Relaxed structures from a DFT study of the Σ43 (556)[1-10] symmetric tilt grain boundary in bcc Nb

They can include metastable forms and reference structures, such as a clean host or a free molecule. Learned potentials proposed many of the starting structures, and made any amorphous part.

One form of the boundary (Nb72), relaxed in r2SCAN:
72
Lattice="4.6718 0 0 0 10.831 0 0 0 25.5788" pbc="T T T"
Nb 3.504 10.142 0.055
Nb 1.168 3.351 0.413
Nb 1.168 8.767 0.928
Nb 3.504 4.726 1.287
Nb 1.168 0.689 1.476
Nb 3.504 7.48 1.834
Nb 3.504 2.064 2.349
Nb 1.168 6.105 2.708
Nb 3.504 10.142 2.897
Nb 1.168 3.351 3.255
Nb 1.168 8.767 3.771
Nb 3.504 4.726 4.129
Nb 1.168 0.689 4.318
Nb 3.504 7.48 4.676
Nb 3.504 2.064 5.192
Nb 1.168 6.105 5.55
Nb 3.504 10.142 5.739
Nb 1.168 3.351 6.097
Nb 1.168 8.767 6.613
Nb 3.504 4.726 6.971
Nb 1.168 0.689 7.16
Nb 3.504 7.48 7.518
Nb 3.504 2.064 8.034
Nb 1.168 6.105 8.392
Nb 3.504 10.142 8.581
Nb 1.168 3.351 8.939
Nb 1.168 8.767 9.455
Nb 3.504 4.726 9.813
Nb 1.168 0.689 10.002
Nb 3.504 7.48 10.36
Nb 3.504 2.064 10.876
Nb 1.168 6.105 11.234
Nb 3.504 10.142 11.423
Nb 1.168 3.351 11.782
Nb 1.168 8.767 12.297
Nb 3.504 4.726 12.655
Nb 1.168 0.689 12.844
Nb 3.504 7.48 13.203
Nb 3.504 2.064 13.718
Nb 1.168 6.105 14.076
Nb 3.504 10.142 14.265
Nb 1.168 3.351 14.624
Nb 1.168 8.767 15.139
Nb 3.504 4.726 15.497
Nb 1.168 0.689 15.686
Nb 3.504 7.48 16.045
Nb 3.504 2.064 16.56
Nb 1.168 6.105 16.918
Nb 3.504 10.142 17.107
Nb 1.168 3.351 17.466
Nb 1.168 8.767 17.981
Nb 3.504 4.726 18.339
Nb 1.168 0.689 18.528
Nb 3.504 7.48 18.887
Nb 3.504 2.064 19.402
Nb 1.168 6.105 19.76
Nb 3.504 10.142 19.949
Nb 1.168 3.351 20.308
Nb 1.168 8.767 20.823
Nb 3.504 4.726 21.181
Nb 1.168 0.689 21.371
Nb 3.504 7.48 21.729
Nb 3.504 2.064 22.244
Nb 1.168 6.105 22.602
Nb 3.504 10.142 22.792
Nb 1.168 3.351 23.15
Nb 1.168 8.767 23.665
Nb 3.504 4.726 24.023
Nb 1.168 0.689 24.213
Nb 3.504 7.48 24.571
Nb 3.504 2.064 25.086
Nb 1.168 6.105 25.445

One form of the boundary (Nb76), relaxed in r2SCAN:
76
Lattice="4.6718 0 0 0 10.831 0 0 0 27.2757" pbc="T T T"
Nb 2.336 7.341 0.276
Nb 0 3.346 0.47
Nb 2.336 10.011 0.916
Nb 0 6.102 1.293
Nb 2.336 2.033 1.387
Nb 0 8.789 2.222
Nb 0 0.756 2.379
Nb 2.336 4.777 2.355
Nb 0 3.442 3.395
Nb 2.336 7.535 3.371
Nb 2.336 10.152 3.752
Nb 2.336 2.056 4.031
Nb 0 6.069 3.978
Nb 0 0.367 5.037
Nb 2.336 4.494 5.251
Nb 0 8.413 5.368
Nb 2.336 1.363 6.418
Nb 0 5.544 6.449
Nb 2.336 9.467 6.597
Nb 0 2.792 6.992
Nb 2.336 6.83 7.242
Nb 0 10.714 7.784
Nb 2.336 4.019 8.067
Nb 0 8.016 8.413
Nb 2.336 1.207 8.979
Nb 0 5.261 9.149
Nb 2.336 9.214 9.511
Nb 0 2.522 9.899
Nb 2.336 6.494 10.217
Nb 0 10.525 10.615
Nb 2.336 3.763 10.967
Nb 0 7.724 11.3
Nb 2.336 1.012 11.713
Nb 0 4.978 12.048
Nb 2.336 9.021 12.314
Nb 0 2.281 12.791
Nb 2.336 6.206 13.092
Nb 0 10.346 13.359
Nb 2.336 3.49 13.914
Nb 0 7.485 14.108
Nb 2.336 0.82 14.554
Nb 0 4.729 14.931
Nb 2.336 8.798 15.025
Nb 0 2.042 15.86
Nb 2.336 6.054 15.993
Nb 0 10.075 16.017
Nb 2.336 3.296 17.009
Nb 0 7.389 17.033
Nb 2.336 0.679 17.39
Nb 0 4.762 17.616
Nb 2.336 8.775 17.669
Nb 0 10.464 18.675
Nb 2.336 6.337 18.889
Nb 0 2.418 19.005
Nb 0 5.287 20.087
Nb 2.336 9.468 20.056
Nb 2.336 1.364 20.234
Nb 0 8.039 20.63
Nb 2.336 4.001 20.88
Nb 0 0.117 21.422
Nb 2.336 6.812 21.705
Nb 0 2.815 22.051
Nb 2.336 9.624 22.617
Nb 0 5.57 22.787
Nb 2.336 1.617 23.148
Nb 0 8.309 23.537
Nb 2.336 4.337 23.855
Nb 0 0.306 24.253
Nb 2.336 7.068 24.605
Nb 0 3.107 24.938
Nb 2.336 9.819 25.35
Nb 0 5.853 25.685
Nb 2.336 1.81 25.952
Nb 0 8.55 26.428
Nb 2.336 4.625 26.73
Nb 0 0.485 26.996

One form of the boundary (Nb70), relaxed in r2SCAN:
70
Lattice="4.6718 0 0 0 10.831 0 0 0 25.1466" pbc="T T T"
Nb 1.168 6.115 0.219
Nb 3.504 2.075 0.295
Nb 1.168 8.865 0.831
Nb 3.504 4.886 1.293
Nb 1.168 0.754 1.434
Nb 3.504 7.634 1.984
Nb 1.168 3.688 2.39
Nb 3.504 10.279 2.57
Nb 3.504 2.207 2.841
Nb 1.168 6.462 3.09
Nb 1.168 9.16 3.788
Nb 3.504 5.24 4.115
Nb 1.168 1.115 4.168
Nb 3.504 8.057 5.036
Nb 3.504 2.685 5.267
Nb 3.504 10.735 5.443
Nb 1.168 6.78 5.801
Nb 1.168 4.031 5.894
Nb 1.168 1.25 6.82
Nb 3.504 5.289 7.012
Nb 1.168 9.32 6.961
Nb 3.504 2.479 7.872
Nb 1.168 6.422 8.298
Nb 3.504 10.509 8.316
Nb 1.168 3.705 8.866
Nb 3.504 7.81 8.927
Nb 1.168 0.903 9.51
Nb 3.504 5 9.896
Nb 1.168 8.992 10.037
Nb 3.504 2.21 10.609
Nb 1.168 6.236 10.971
Nb 3.504 10.24 11.16
Nb 1.168 3.476 11.676
Nb 3.504 7.475 11.957
Nb 1.168 0.713 12.289
Nb 3.504 4.716 12.792
Nb 1.168 8.756 12.869
Nb 3.504 1.966 13.405
Nb 1.168 5.945 13.866
Nb 3.504 10.077 14.007
Nb 1.168 3.197 14.557
Nb 3.504 7.143 14.963
Nb 1.168 0.552 15.143
Nb 1.168 8.624 15.415
Nb 3.504 4.369 15.663
Nb 3.504 1.671 16.362
Nb 1.168 5.591 16.689
Nb 3.504 9.716 16.741
Nb 1.168 2.774 17.61
Nb 1.168 8.146 17.841
Nb 1.168 0.096 18.016
Nb 3.504 4.052 18.374
Nb 3.504 6.8 18.468
Nb 3.504 9.581 19.394
Nb 3.504 1.511 19.534
Nb 1.168 5.542 19.585
Nb 1.168 8.352 20.446
Nb 1.168 0.322 20.889
Nb 3.504 4.409 20.871
Nb 3.504 7.126 21.44
Nb 1.168 3.021 21.5
Nb 3.504 9.928 22.083
Nb 1.168 5.831 22.47
Nb 3.504 1.839 22.61
Nb 1.168 8.621 23.183
Nb 3.504 4.595 23.544
Nb 1.168 0.591 23.734
Nb 3.504 7.355 24.25
Nb 1.168 3.356 24.531
Nb 3.504 10.118 24.862

One form of the boundary (Nb68), relaxed in r2SCAN:
68
Lattice="4.6718 0 0 0 10.831 0 0 0 24.4348" pbc="T T T"
Nb 3.504 2.041 0.511
Nb 1.168 8.772 0.762
Nb 3.504 4.769 1.137
Nb 1.168 0.664 1.269
Nb 3.504 7.612 1.845
Nb 1.168 3.54 2.321
Nb 1.168 6.292 2.623
Nb 3.504 10.365 2.557
Nb 1.168 1.091 3.725
Nb 1.168 9.131 3.768
Nb 3.504 5.269 3.856
Nb 3.504 2.606 4.249
Nb 1.168 6.667 5.09
Nb 3.504 10.795 5.251
Nb 1.168 3.892 5.357
Nb 3.504 8.102 5.663
Nb 1.168 1.282 6.337
Nb 3.504 5.254 6.586
Nb 1.168 9.315 6.815
Nb 3.504 2.516 7.302
Nb 1.168 6.589 7.697
Nb 3.504 10.562 8.009
Nb 1.168 3.791 8.337
Nb 3.504 7.852 8.686
Nb 1.168 1.014 9.09
Nb 3.504 5.079 9.405
Nb 1.168 9.081 9.767
Nb 3.504 2.291 10.128
Nb 1.168 6.356 10.498
Nb 3.504 10.34 10.806
Nb 1.168 3.562 11.161
Nb 3.504 7.597 11.607
Nb 1.168 0.795 11.916
Nb 3.504 4.841 12.202
Nb 1.168 8.79 12.728
Nb 3.504 2.059 12.979
Nb 1.168 6.062 13.355
Nb 3.504 10.167 13.486
Nb 1.168 3.219 14.062
Nb 3.504 7.291 14.538
Nb 1.168 0.466 14.775
Nb 3.504 4.539 14.841
Nb 3.504 9.74 15.943
Nb 3.504 1.7 15.985
Nb 1.168 5.562 16.073
Nb 1.168 8.225 16.467
Nb 3.504 4.164 17.307
Nb 1.168 0.036 17.468
Nb 3.504 6.939 17.574
Nb 1.168 2.729 17.881
Nb 3.504 9.55 18.554
Nb 1.168 5.577 18.804
Nb 3.504 1.516 19.033
Nb 1.168 8.315 19.52
Nb 3.504 4.242 19.914
Nb 1.168 0.269 20.226
Nb 3.504 7.04 20.554
Nb 1.168 2.979 20.904
Nb 3.504 9.817 21.307
Nb 1.168 5.752 21.622
Nb 3.504 1.75 21.985
Nb 1.168 8.54 22.345
Nb 3.504 4.475 22.716
Nb 1.168 0.491 23.023
Nb 3.504 7.269 23.378
Nb 1.168 3.234 23.824
Nb 3.504 10.036 24.134
Nb 1.168 5.99 24.419

One form of the boundary (Nb144), relaxed in r2SCAN:
144
Lattice="9.3435 0 0 0 10.831 0 0 0 25.8885" pbc="T T T"
Nb 2.336 8.571 0.145
Nb 7.008 8.62 0.151
Nb 0.003 4.412 0.408
Nb 4.668 4.412 0.408
Nb 2.336 0.501 0.982
Nb 7.008 0.523 1.084
Nb 0.006 7.278 1.126
Nb 4.665 7.278 1.126
Nb 2.336 3.142 1.608
Nb 7.008 3.189 1.61
Nb 0.027 10.049 1.944
Nb 4.644 10.049 1.944
Nb 7.008 5.996 2.05
Nb 2.336 5.959 2.089
Nb 4.689 1.933 2.976
Nb 9.327 1.933 2.976
Nb 7.008 8.724 3.003
Nb 0.002 4.702 3.101
Nb 4.67 4.702 3.101
Nb 2.336 8.719 3.05
Nb 2.336 0.743 4.073
Nb 4.679 7.365 4.052
Nb 9.336 7.365 4.052
Nb 2.336 3.357 4.447
Nb 7.008 3.229 4.524
Nb 0.065 10.029 4.522
Nb 4.607 10.029 4.522
Nb 7.008 6.012 4.667
Nb 2.336 6.059 4.744
Nb 7.008 0.527 4.935
Nb 4.697 4.398 5.77
Nb 9.318 4.398 5.77
Nb 7.008 8.548 5.881
Nb 2.336 8.51 5.987
Nb 0.02 1.612 6.145
Nb 4.651 1.612 6.145
Nb 2.336 5.453 7.137
Nb 7.008 5.482 7.088
Nb 4.736 9.693 7.052
Nb 9.279 9.693 7.052
Nb 2.336 2.719 7.326
Nb 7.008 2.715 7.386
Nb 0.003 6.919 7.687
Nb 4.669 6.919 7.687
Nb 2.336 0.067 7.89
Nb 7.008 0.1 8.05
Nb 0.002 3.985 8.511
Nb 4.67 3.985 8.511
Nb 2.336 8.157 8.769
Nb 7.008 8.15 8.775
Nb 0.018 1.266 9.153
Nb 4.654 1.266 9.153
Nb 7.008 5.333 9.647
Nb 2.336 5.316 9.677
Nb 0.002 9.403 9.848
Nb 4.67 9.403 9.848
Nb 2.336 2.444 10.243
Nb 7.008 2.479 10.252
Nb 4.674 6.658 10.597
Nb 9.342 6.658 10.597
Nb 2.336 10.609 10.951
Nb 7.008 10.607 10.983
Nb 0 3.75 11.301
Nb 4.672 3.75 11.301
Nb 2.336 7.944 11.664
Nb 7.008 7.924 11.677
Nb 0.008 0.967 12.069
Nb 4.664 0.967 12.069
Nb 2.336 5.1 12.317
Nb 7.008 5.112 12.33
Nb 0.018 9.145 12.824
Nb 4.654 9.145 12.824
Nb 2.336 2.211 13.095
Nb 7.008 2.26 13.09
Nb 4.675 6.419 13.352
Nb 9.34 6.419 13.352
Nb 7.008 10.33 13.927
Nb 2.336 10.308 14.028
Nb 4.678 3.553 14.07
Nb 9.337 3.553 14.07
Nb 2.336 7.642 14.554
Nb 7.008 7.689 14.552
Nb 4.699 0.782 14.888
Nb 9.316 0.782 14.888
Nb 2.336 4.835 14.994
Nb 7.008 4.872 15.033
Nb 2.336 2.107 15.948
Nb 0.017 8.898 15.92
Nb 4.655 8.898 15.92
Nb 7.008 2.112 15.994
Nb 4.674 6.129 16.046
Nb 9.341 6.129 16.046
Nb 0.008 3.466 16.996
Nb 4.664 3.466 16.996
Nb 7.008 10.088 17.017
Nb 7.008 7.474 17.391
Nb 4.737 0.802 17.466
Nb 9.278 0.802 17.466
Nb 2.336 7.602 17.468
Nb 2.336 4.819 17.612
Nb 7.008 4.772 17.689
Nb 2.336 10.304 17.88
Nb 0.025 6.433 18.715
Nb 4.646 6.433 18.715
Nb 2.336 2.283 18.825
Nb 7.008 2.321 18.931
Nb 4.692 9.219 19.089
Nb 9.323 9.219 19.089
Nb 0.065 1.138 19.997
Nb 4.607 1.138 19.997
Nb 2.336 5.349 20.032
Nb 7.008 5.378 20.081
Nb 2.336 8.116 20.331
Nb 7.008 8.112 20.27
Nb 4.675 3.912 20.631
Nb 9.34 3.912 20.631
Nb 7.008 10.764 20.834
Nb 2.336 10.731 20.995
Nb 4.674 6.846 21.456
Nb 9.342 6.846 21.456
Nb 2.336 2.681 21.72
Nb 7.008 2.674 21.713
Nb 4.69 9.565 22.097
Nb 9.325 9.565 22.097
Nb 2.336 5.499 22.592
Nb 7.008 5.515 22.621
Nb 4.674 1.428 22.792
Nb 9.342 1.428 22.792
Nb 2.336 8.352 23.196
Nb 7.008 8.387 23.188
Nb 0.002 4.173 23.542
Nb 4.67 4.173 23.542
Nb 2.336 0.224 23.927
Nb 7.008 0.222 23.896
Nb 0 7.081 24.246
Nb 4.672 7.081 24.246
Nb 2.336 2.907 24.621
Nb 7.008 2.887 24.608
Nb 4.68 9.864 25.014
Nb 9.336 9.864 25.014
Nb 2.336 5.719 25.275
Nb 7.008 5.731 25.261
Nb 4.689 1.686 25.768
Nb 9.326 1.686 25.768

One form of the boundary (Nb72), relaxed in r2SCAN:
72
Lattice="4.6718 0 0 0 10.831 0 0 0 25.8944" pbc="T T T"
Nb 2.336 6.79 0.224
Nb 0 2.897 0.664
Nb 2.336 9.567 0.845
Nb 0 5.595 1.391
Nb 2.336 1.693 1.755
Nb 0 8.252 1.969
Nb 0 0.208 2.274
Nb 2.336 4.438 2.499
Nb 2.336 7.124 3.192
Nb 0 3.222 3.532
Nb 2.336 9.93 3.565
Nb 0 6.021 4.436
Nb 0 0.657 4.697
Nb 0 8.698 4.832
Nb 2.336 4.741 5.203
Nb 2.336 1.984 5.345
Nb 2.336 10.041 6.227
Nb 0 3.256 6.44
Nb 2.336 7.301 6.356
Nb 0 0.437 7.296
Nb 2.336 4.424 7.692
Nb 0 8.488 7.721
Nb 2.336 1.674 8.299
Nb 0 5.833 8.32
Nb 2.336 9.679 8.933
Nb 0 3.014 9.297
Nb 2.336 6.993 9.477
Nb 0 0.131 10.019
Nb 2.336 4.311 10.333
Nb 0 8.16 10.645
Nb 2.336 1.481 11.05
Nb 0 5.535 11.37
Nb 2.336 9.421 11.739
Nb 0 2.791 12.099
Nb 2.336 6.731 12.518
Nb 0 10.732 12.686
Nb 2.336 4.041 13.172
Nb 0 7.934 13.611
Nb 2.336 1.264 13.792
Nb 0 5.236 14.338
Nb 2.336 9.138 14.702
Nb 0 2.579 14.916
Nb 0 10.623 15.222
Nb 2.336 6.393 15.447
Nb 2.336 3.707 16.14
Nb 2.336 0.901 16.513
Nb 0 7.609 16.48
Nb 0 4.81 17.383
Nb 0 10.174 17.644
Nb 0 2.133 17.779
Nb 2.336 6.09 18.15
Nb 2.336 8.847 18.292
Nb 2.336 0.79 19.174
Nb 2.336 3.53 19.303
Nb 0 7.575 19.387
Nb 0 10.394 20.243
Nb 2.336 6.407 20.639
Nb 0 2.343 20.668
Nb 2.336 9.157 21.246
Nb 0 4.998 21.267
Nb 2.336 1.152 21.881
Nb 0 7.817 22.244
Nb 2.336 3.838 22.425
Nb 0 10.7 22.966
Nb 2.336 6.52 23.28
Nb 0 2.671 23.592
Nb 2.336 9.35 23.997
Nb 0 5.296 24.318
Nb 2.336 1.41 24.686
Nb 0 8.04 25.047
Nb 2.336 4.1 25.465
Nb 0 0.099 25.633

The cleaved cell (Nb68), relaxed in r2SCAN:
68
Lattice="4.6718 0 0 0 10.831 0 0 0 37.4348" pbc="T T F"
Nb 1.171 1.273 7.074
Nb 3.507 5.418 7.459
Nb 1.171 9.543 7.574
Nb 3.507 2.655 7.892
Nb 1.171 6.734 8.23
Nb 3.507 0.005 8.518
Nb 1.171 3.921 8.844
Nb 3.507 8 9.131
Nb 1.171 1.169 9.672
Nb 3.507 5.236 10
Nb 1.171 9.278 10.26
Nb 3.507 2.475 10.684
Nb 1.171 6.538 10.995
Nb 3.507 10.495 11.374
Nb 1.171 3.75 11.727
Nb 3.507 7.778 12.077
Nb 1.171 0.954 12.433
Nb 3.507 5.048 12.765
Nb 1.171 9.045 13.138
Nb 3.507 2.248 13.484
Nb 1.171 6.327 13.847
Nb 3.507 10.297 14.182
Nb 1.171 3.51 14.512
Nb 3.507 7.553 14.967
Nb 1.171 0.752 15.289
Nb 3.507 4.793 15.57
Nb 1.171 8.746 16.095
Nb 3.507 2.025 16.359
Nb 1.171 6.014 16.718
Nb 3.507 10.134 16.843
Nb 1.171 3.197 17.42
Nb 3.507 7.273 17.915
Nb 1.171 0.449 18.13
Nb 3.507 4.519 18.188
Nb 3.507 9.735 19.298
Nb 3.507 1.688 19.371
Nb 1.171 5.578 19.424
Nb 1.171 8.244 19.862
Nb 3.507 4.177 20.66
Nb 1.171 0.058 20.829
Nb 3.507 6.968 20.945
Nb 1.171 2.743 21.244
Nb 3.507 9.603 21.909
Nb 1.171 5.616 22.146
Nb 3.507 1.552 22.428
Nb 1.171 8.362 22.897
Nb 3.507 4.293 23.261
Nb 1.171 0.323 23.629
Nb 3.507 7.095 23.921
Nb 1.171 3.038 24.273
Nb 3.507 9.871 24.694
Nb 1.171 5.789 24.974
Nb 3.507 1.781 25.352
Nb 1.171 8.58 25.713
Nb 3.507 4.506 26.043
Nb 1.171 0.542 26.45
Nb 3.507 7.301 26.744
Nb 1.171 3.289 27.163
Nb 3.507 10.074 27.441
Nb 1.171 6.002 27.756
Nb 3.507 2.01 28.31
Nb 1.171 8.76 28.588
Nb 3.507 4.843 28.911
Nb 1.171 0.746 29.212
Nb 3.507 7.491 29.538
Nb 1.171 3.558 29.853
Nb 3.507 10.257 29.981
Nb 1.171 6.118 30.361

The cleaved cell (Nb68), relaxed in r2SCAN:
68
Lattice="4.6718 0 0 0 10.831 0 0 0 37.4348" pbc="T T F"
Nb 1.171 1.319 6.863
Nb 3.507 5.43 7.043
Nb 3.507 2.689 7.518
Nb 1.171 6.82 7.817
Nb 3.507 10.816 8.103
Nb 1.171 4.005 8.441
Nb 3.507 7.953 8.765
Nb 1.171 1.264 9.319
Nb 3.507 5.27 9.589
Nb 1.171 9.308 9.699
Nb 3.507 2.514 10.3
Nb 1.171 6.575 10.588
Nb 3.507 10.519 10.847
Nb 1.171 3.792 11.348
Nb 3.507 7.854 11.614
Nb 1.171 0.961 11.981
Nb 3.507 5.123 12.355
Nb 1.171 9.086 12.686
Nb 3.507 2.276 13.047
Nb 1.171 6.385 13.434
Nb 3.507 10.34 13.726
Nb 1.171 3.554 14.085
Nb 3.507 7.611 14.519
Nb 1.171 0.777 14.841
Nb 3.507 4.841 15.139
Nb 1.171 8.795 15.643
Nb 3.507 2.036 15.908
Nb 1.171 6.079 16.284
Nb 3.507 10.15 16.442
Nb 1.171 3.226 16.953
Nb 3.507 7.306 17.474
Nb 1.171 0.474 17.7
Nb 3.507 4.541 17.747
Nb 3.507 1.725 18.898
Nb 3.507 9.772 18.906
Nb 1.171 5.581 18.986
Nb 1.171 8.239 19.4
Nb 3.507 4.179 20.228
Nb 1.171 0.041 20.417
Nb 3.507 6.957 20.513
Nb 1.171 2.723 20.763
Nb 3.507 9.572 21.501
Nb 1.171 5.579 21.716
Nb 3.507 1.522 21.959
Nb 1.171 8.333 22.445
Nb 3.507 4.25 22.834
Nb 1.171 0.291 23.195
Nb 3.507 7.057 23.477
Nb 1.171 2.995 23.833
Nb 3.507 9.838 24.252
Nb 1.171 5.756 24.543
Nb 3.507 1.764 24.925
Nb 1.171 8.565 25.284
Nb 3.507 4.467 25.623
Nb 1.171 0.533 26.015
Nb 3.507 7.238 26.262
Nb 1.171 3.25 26.748
Nb 3.507 10.086 27.023
Nb 1.171 5.97 27.379
Nb 3.507 2.058 27.918
Nb 1.171 8.74 28.006
Nb 3.507 4.812 28.49
Nb 1.171 0.636 28.824
Nb 3.507 7.533 29.118
Nb 1.171 3.5 29.406
Nb 3.507 10.246 29.729
Nb 1.171 6.206 30.042
Nb 1.171 8.874 30.572
